Relaxed structures: InAs0.75Sb0.25/InAs on InAs0.75Sb0.25(001)

Each layer is strained to the substrate's lattice, and an alloy is one quasirandom cell.

A superlattice of the two layers (As42In48Sb6), relaxed in r2SCAN:
96
Lattice="8.7625 0 0 0 8.7625 0 0 0 36.4648" pbc="T T T"
In 0.073 4.354 0.686
In 4.305 4.382 0.732
In 4.392 0.001 0.817
In 8.754 0.028 0.776
As 2.173 0.021 2.273
As 6.594 0.029 2.329
As 2.168 4.356 2.271
Sb 6.592 4.365 2.329
In 2.113 6.572 3.719
In 2.183 2.185 3.812
In 6.683 6.67 3.887
In 6.577 2.107 3.971
As 0.056 2.176 5.4
As 4.324 2.173 5.392
As 0.076 6.586 5.397
Sb 4.338 6.582 5.389
In 0.109 0.002 6.915
In 0.093 4.379 6.896
In 4.268 0.087 6.994
In 4.284 4.287 6.973
Sb 6.587 0.013 8.542
As 2.17 4.368 8.544
Sb 6.588 4.366 8.543
As 2.168 0.013 8.55
In 2.188 6.584 10.042
In 2.176 2.18 10.058
In 6.567 6.571 10.237
In 6.58 2.19 10.261
As 0.06 2.174 11.64
As 4.319 2.175 11.645
As 0.056 6.589 11.641
As 4.318 6.589 11.643
In 0.112 4.369 13.089
In 4.262 4.384 13.113
In 0.032 0.014 13.164
In 4.348 0 13.185
As 6.586 0.026 14.647
As 2.175 0.015 14.708
As 2.172 4.362 14.716
Sb 6.582 4.37 14.662
In 2.185 2.181 16.246
In 2.106 6.575 16.169
In 6.671 6.676 16.215
In 6.572 2.102 16.291
As 0.008 2.17 17.772
As 4.369 2.167 17.774
As 0.018 6.592 17.784
Sb 4.376 6.59 17.78
In 0.022 0.009 19.302
In 4.388 4.287 19.343
In 8.757 4.373 19.259
In 4.36 0.088 19.389
As 6.594 0.018 20.812
As 2.17 4.361 20.795
As 6.594 4.36 20.804
As 2.168 0.02 20.852
In 2.165 2.206 22.335
In 6.599 2.19 22.323
In 2.189 6.557 22.291
In 6.573 6.57 22.282
As 4.385 2.194 23.787
As 8.76 2.194 23.84
As 4.384 6.568 23.78
As 8.76 6.568 23.786
In 4.383 4.382 25.282
In 8.76 4.394 25.302
In 0 8.749 25.296
In 4.381 8.761 25.277
As 2.195 4.385 26.78
As 6.567 4.385 26.78
As 2.195 8.759 26.78
As 6.568 8.759 26.78
In 2.191 2.191 28.269
In 6.571 2.193 28.266
In 2.193 6.571 28.274
In 6.57 6.569 28.271
As 4.383 2.196 29.761
As 8.76 2.196 29.761
As 4.384 6.566 29.76
As 8.761 6.567 29.762
In 8.752 -0.001 31.244
In 4.392 8.759 31.237
In 0.003 4.382 31.265
In 4.379 4.384 31.26
As 2.195 8.757 32.706
As 6.568 8.758 32.747
As 2.195 4.386 32.762
As 6.568 4.386 32.755
In 2.207 2.163 34.212
In 6.558 2.189 34.235
In 2.191 6.599 34.232
In 6.571 6.573 34.254
As 0.011 2.166 35.682
As 4.372 2.169 35.739
As 0.01 6.595 35.736
As 4.371 6.595 35.744
